Relaxed crystal structures

BaCoO3 (Pm-3m), relaxed in r2SCAN:
{"group": "Pm-3m", "cell": {"a": 3.919}, "sites": [["Ba", "1a", 0, 0, 0], ["Co", "1b", 0.5, 0.5, 0.5], ["O", "3c", 0, 0.5, 0.5]]}

Ba7Tc8O24 (Pm-3m), relaxed in r2SCAN:
{"group": "Pm-3m", "cell": {"a": 7.999}, "sites": [["Ba", "1b", 0.5, 0.5, 0.5], ["Ba", "3c", 0, 0.5, 0.5], ["Ba", "3d", 0.5, 0, 0], ["Tc", "8g", 0.2462, 0.2462, 0.2462], ["O", "12i", 0, 0.2525, 0.2525], ["O", "12j", 0.5, 0.2492, 0.2492]]}

Ba3Fe2O8 (C2/m), relaxed in r2SCAN:
{"group": "C2/m", "cell": {"a": 10.02, "b": 5.568, "c": 8.058, "beta": 116.15}, "sites": [["Ba", "2a", 0, 0, 0], ["Ba", "4i", 0.2099, 0, 0.6219], ["Fe", "4i", 0.4003, 0, 0.2157], ["O", "4i", 0.2742, 0, 0.3112], ["O", "4i", 0.3431, 0, 0.9822], ["O", "8j", 0.0069, 0.254, 0.2992]]}

BaV4O6 (P4/mmm), relaxed in r2SCAN:
{"group": "P4/mmm", "cell": {"a": 3.924, "c": 7.887}, "sites": [["Ba", "1a", 0, 0, 0], ["V", "2h", 0.5, 0.5, 0.2533], ["V", "2e", 0, 0.5, 0.5], ["O", "1c", 0.5, 0.5, 0], ["O", "4i", 0, 0.5, 0.2562], ["O", "1b", 0, 0, 0.5]]}

BaCr4O6 (P4/mmm), relaxed in r2SCAN:
{"group": "P4/mmm", "cell": {"a": 3.947, "c": 7.988}, "sites": [["Ba", "1a", 0, 0, 0], ["Cr", "2h", 0.5, 0.5, 0.2357], ["Cr", "2e", 0, 0.5, 0.5], ["O", "1c", 0.5, 0.5, 0], ["O", "4i", 0, 0.5, 0.2586], ["O", "1b", 0, 0, 0.5]]}

Ba5Tc6O18 (P-6m2), relaxed in r2SCAN:
{"group": "P-6m2", "cell": {"a": 5.742, "c": 13.92}, "sites": [["Ba", "1b", 0, 0, 0.5], ["Ba", "2h", "1/3", "2/3", 0.1449], ["Ba", "2i", "2/3", "1/3", 0.3419], ["Tc", "2g", 0, 0, 0.2446], ["Tc", "2h", "1/3", "2/3", 0.4055], ["Tc", "2i", "2/3", "1/3", 0.0924], ["O", "3j", 0.5162, 0.4838, 0], ["O", "3k", 0.4883, 0.5117, 0.5], ["O", "6n", 0.8297, 0.1703, 0.1702], ["O", "6n", 0.1647, 0.8353, 0.3284]]}

Ba4Ru3O12 (R-3m), relaxed in r2SCAN:
{"group": "R-3m", "cell": {"a": 5.692, "c": 27.759}, "sites": [["Ba", "6c", 0, 0, 0.2905], ["Ba", "6c", 0, 0, 0.1313], ["Ru", "3a", 0, 0, 0], ["Ru", "6c", 0, 0, 0.4195], ["O", "18h", 0.1633, 0.8367, 0.0405], ["O", "18h", 0.4919, 0.5081, 0.1201]]}

Ba4Os3O12 (R-3m), relaxed in r2SCAN:
{"group": "R-3m", "cell": {"a": 5.703, "c": 27.851}, "sites": [["Ba", "6c", 0, 0, 0.2891], ["Ba", "6c", 0, 0, 0.1338], ["Os", "3a", 0, 0, 0], ["Os", "6c", 0, 0, 0.4176], ["O", "18h", 0.1642, 0.8358, 0.0404], ["O", "18h", 0.4921, 0.5079, 0.1193]]}

Ba6Tc5O18 (R-3m), relaxed in PBEsol:
{"group": "R-3m", "cell": {"a": 5.635, "c": 41.306}, "sites": [["Ba", "6c", 0, 0, 0.3615], ["Ba", "6c", 0, 0, 0.0854], ["Ba", "6c", 0, 0, 0.1888], ["Tc", "3a", 0, 0, 0], ["Tc", "6c", 0, 0, 0.2778], ["Tc", "6c", 0, 0, 0.4457], ["O", "18h", 0.8336, 0.1664, 0.0275], ["O", "18h", 0.5009, 0.4991, 0.0827], ["O", "18h", 0.1744, 0.8256, 0.1359]]}

Ba4Tc3O12 (R-3m), relaxed in PBEsol:
{"group": "R-3m", "cell": {"a": 5.628, "c": 27.508}, "sites": [["Ba", "6c", 0, 0, 0.2889], ["Ba", "6c", 0, 0, 0.1336], ["Tc", "3a", 0, 0, 0], ["Tc", "6c", 0, 0, 0.4179], ["O", "18h", 0.1656, 0.8344, 0.0407], ["O", "18h", 0.4921, 0.5079, 0.1202]]}

Ba4Tc3O12 (R-3m), relaxed in r2SCAN:
{"group": "R-3m", "cell": {"a": 5.709, "c": 27.726}, "sites": [["Ba", "6c", 0, 0, 0.2907], ["Ba", "6c", 0, 0, 0.1317], ["Tc", "3a", 0, 0, 0], ["Tc", "6c", 0, 0, 0.4199], ["O", "18h", 0.166, 0.834, 0.0413], ["O", "18h", 0.4911, 0.5089, 0.1201]]}

Ba2Ru3O9 (I23), relaxed in r2SCAN:
{"group": "I23", "cell": {"a": 9.404}, "sites": [["Ba", "8c", 0.1882, 0.1882, 0.1882], ["Ru", "12e", 0.3495, 0, 0.5], ["O", "12d", 0.3516, 0, 0], ["O", "24f", 0.3507, 0.9843, 0.2933]]}
